Relaxed structures: ScAgGa

Films of ScAgGa with (100) faces were cut to different thicknesses. Each has the bulk's composition, and bare surfaces. Indices refer to the conventional cell of the ordered crystal (Immm). On the hexagonal axes of the simpler crystal in which Ga and Ag aren't told apart, (100) is of the type {11-20}. The in-plane lattice was held at the bulk's, and all atoms relaxed.

ScAgGa (Immm), relaxed in r2SCAN:
{"group": "Immm", "cell": {"a": 4.461, "b": 6.4, "c": 7.745}, "sites": [["Ag", "4j", 0, 0.5, 0.3258], ["Ga", "4i", 0, 0, 0.3379], ["Sc", "4g", 0, 0.2469, 0]]}

ScAgGa (Immm), relaxed in PBEsol:
{"group": "Immm", "cell": {"a": 4.449, "b": 6.236, "c": 7.732}, "sites": [["Ag", "4j", 0, 0.5, 0.3263], ["Ga", "4i", 0, 0, 0.3372], ["Sc", "4g", 0, 0.2471, 0]]}

ScAgGa (Immm), relaxed in r2SCAN+D3(BJ)-ATM:
{"group": "Immm", "cell": {"a": 4.451, "b": 6.344, "c": 7.727}, "sites": [["Ag", "4j", 0, 0.5, 0.3259], ["Ga", "4i", 0, 0, 0.338], ["Sc", "4g", 0, 0.247, 0]]}

The (100) surface of ScAgGa (Immm), 4.5 Å film, relaxed in r2SCAN:
12
Lattice="6.3998 0 0 0 7.745 0 0 0 15.2274" pbc="T T F"
Ag 0 1.424 6.283
Ag 0 6.321 6.283
Ga 3.2 1.398 6.392
Ga 3.2 6.347 6.392
Sc 1.641 3.872 6.927
Sc 4.759 3.872 6.927
Sc 1.559 0 8.3
Sc 4.84 0 8.3
Ga 0 2.474 8.835
Ga 0 5.271 8.835
Ag 3.2 2.449 8.945
Ag 3.2 5.296 8.945

The (100) surface of ScAgGa (Immm), 4.5 Å film, relaxed in PBEsol:
12
Lattice="6.2356 0 0 0 7.7314 0 0 0 15.2274" pbc="T T F"
Ag 0 1.415 6.295
Ag 0 6.317 6.295
Ga 3.118 1.398 6.387
Ga 3.118 6.333 6.387
Sc 1.592 3.866 6.921
Sc 4.643 3.866 6.921
Sc 1.525 0 8.306
Sc 4.71 0 8.306
Ga 0 2.468 8.841
Ga 0 5.264 8.841
Ag 3.118 2.451 8.932
Ag 3.118 5.281 8.932

The (100) surface of ScAgGa (Immm), 4.5 Å film, relaxed in r2SCAN+D3(BJ)-ATM:
12
Lattice="6.3436 0 0 0 7.7267 0 0 0 15.2274" pbc="T T F"
Ag 0 1.422 6.28
Ag 0 6.305 6.28
Ga 3.172 1.393 6.382
Ga 3.172 6.334 6.382
Sc 1.625 3.863 6.924
Sc 4.718 3.863 6.924
Sc 1.547 0 8.303
Sc 4.797 0 8.303
Ga 0 2.471 8.845
Ga 0 5.256 8.845
Ag 3.172 2.442 8.947
Ag 3.172 5.285 8.947

The (100) surface of ScAgGa (Immm), 6.7 Å film, relaxed in r2SCAN:
18
Lattice="6.3998 0 0 0 7.745 0 0 0 17.4547" pbc="T T F"
Ga 3.2 1.27 6.34
Ga 3.2 6.475 6.34
Ag 0 1.361 6.406
Ag 0 6.384 6.406
Sc 1.661 3.872 6.701
Sc 4.738 3.872 6.701
Sc 1.643 0 8.727
Sc 4.756 0 8.727
Ag 3.2 2.477 8.727
Ga 0 2.555 8.727
Ga 0 5.19 8.727
Ag 3.2 5.268 8.727
Sc 1.661 3.872 10.753
Sc 4.738 3.872 10.753
Ag 0 1.361 11.049
Ag 0 6.384 11.049
Ga 3.2 1.27 11.115
Ga 3.2 6.475 11.115

The (100) surface of ScAgGa (Immm), 6.7 Å film, relaxed in PBEsol:
18
Lattice="6.2356 0 0 0 7.7314 0 0 0 17.4547" pbc="T T F"
Ga 3.118 1.279 6.358
Ag 0 1.352 6.43
Ag 0 6.379 6.43
Ga 3.118 6.452 6.358
Sc 1.614 3.866 6.676
Sc 4.622 3.866 6.676
Sc 1.595 0 8.727
Sc 4.641 0 8.727
Ag 3.118 2.488 8.727
Ga 0 2.563 8.727
Ga 0 5.169 8.727
Ag 3.118 5.243 8.727
Sc 1.614 3.866 10.779
Sc 4.622 3.866 10.779
Ag 0 1.352 11.024
Ag 0 6.379 11.024
Ga 3.118 1.279 11.097
Ga 3.118 6.452 11.097

The (100) surface of ScAgGa (Immm), 6.7 Å film, relaxed in r2SCAN+D3(BJ)-ATM:
18
Lattice="6.3436 0 0 0 7.7267 0 0 0 17.4547" pbc="T T F"
Ga 3.172 1.269 6.341
Ga 3.172 6.457 6.341
Ag 0 1.358 6.408
Ag 0 6.369 6.408
Sc 1.647 3.863 6.69
Sc 4.697 3.863 6.69
Sc 1.627 0 8.727
Sc 4.716 0 8.727
Ag 3.172 2.473 8.727
Ga 0 2.553 8.727
Ga 0 5.174 8.727
Ag 3.172 5.254 8.727
Sc 1.647 3.863 10.765
Sc 4.697 3.863 10.765
Ag 0 1.358 11.047
Ag 0 6.369 11.047
Ga 3.172 1.269 11.114
Ga 3.172 6.457 11.114

The (100) surface of ScAgGa (Immm), 8.9 Å film, relaxed in r2SCAN:
24
Lattice="6.3998 0 0 0 7.745 0 0 0 19.6821" pbc="T T F"
Ga 3.2 1.328 6.358
Ag 0 1.371 6.369
Ag 0 6.374 6.369
Ga 3.2 6.417 6.358
Sc 1.671 3.872 6.642
Sc 4.729 3.872 6.642
Sc 1.609 0 8.608
Sc 4.79 0 8.608
Ga 0 2.609 8.68
Ga 0 5.136 8.68
Ag 3.2 2.511 8.789
Ag 3.2 5.234 8.789
Ag 0 1.361 10.893
Ag 0 6.384 10.893
Ga 3.2 1.263 11.002
Ga 3.2 6.482 11.002
Sc 1.59 3.872 11.074
Sc 4.809 3.872 11.074
Sc 1.529 0 13.04
Sc 4.871 0 13.04
Ga 0 2.545 13.324
Ag 3.2 2.501 13.313
Ga 0 5.2 13.324
Ag 3.2 5.244 13.313

The (100) surface of ScAgGa (Immm), 8.9 Å film, relaxed in PBEsol:
24
Lattice="6.2356 0 0 0 7.7314 0 0 0 19.6821" pbc="T T F"
Ga 3.118 1.328 6.379
Ag 0 1.362 6.392
Ag 0 6.369 6.392
Ga 3.118 6.403 6.379
Sc 1.619 3.866 6.639
Sc 4.617 3.866 6.639
Sc 1.565 0 8.615
Sc 4.67 0 8.615
Ga 0 2.602 8.692
Ga 0 5.129 8.692
Ag 3.118 2.515 8.79
Ag 3.118 5.217 8.79
Ag 0 1.351 10.892
Ag 0 6.381 10.892
Ga 3.118 1.263 10.99
Ga 3.118 6.468 10.99
Sc 1.553 3.866 11.067
Sc 4.683 3.866 11.067
Sc 1.499 0 13.043
Sc 4.736 0 13.043
Ga 0 2.538 13.303
Ag 3.118 2.503 13.29
Ga 0 5.194 13.303
Ag 3.118 5.228 13.29

The (100) surface of ScAgGa (Immm), 8.9 Å film, relaxed in r2SCAN+D3(BJ)-ATM:
24
Lattice="6.3436 0 0 0 7.7267 0 0 0 19.6821" pbc="T T F"
Ga 3.172 1.322 6.361
Ag 0 1.368 6.374
Ag 0 6.359 6.374
Ga 3.172 6.405 6.361
Sc 1.653 3.863 6.638
Sc 4.69 3.863 6.638
Sc 1.595 0 8.616
Sc 4.748 0 8.616
Ga 0 2.605 8.687
Ga 0 5.122 8.687
Ag 3.172 2.506 8.788
Ag 3.172 5.22 8.788
Ag 0 1.357 10.894
Ag 0 6.37 10.894
Ga 3.172 1.259 10.995
Ga 3.172 6.468 10.995
Sc 1.577 3.863 11.066
Sc 4.767 3.863 11.066
Sc 1.518 0 13.044
Sc 4.825 0 13.044
Ga 0 2.541 13.321
Ag 3.172 2.495 13.308
Ga 0 5.185 13.321
Ag 3.172 5.231 13.308
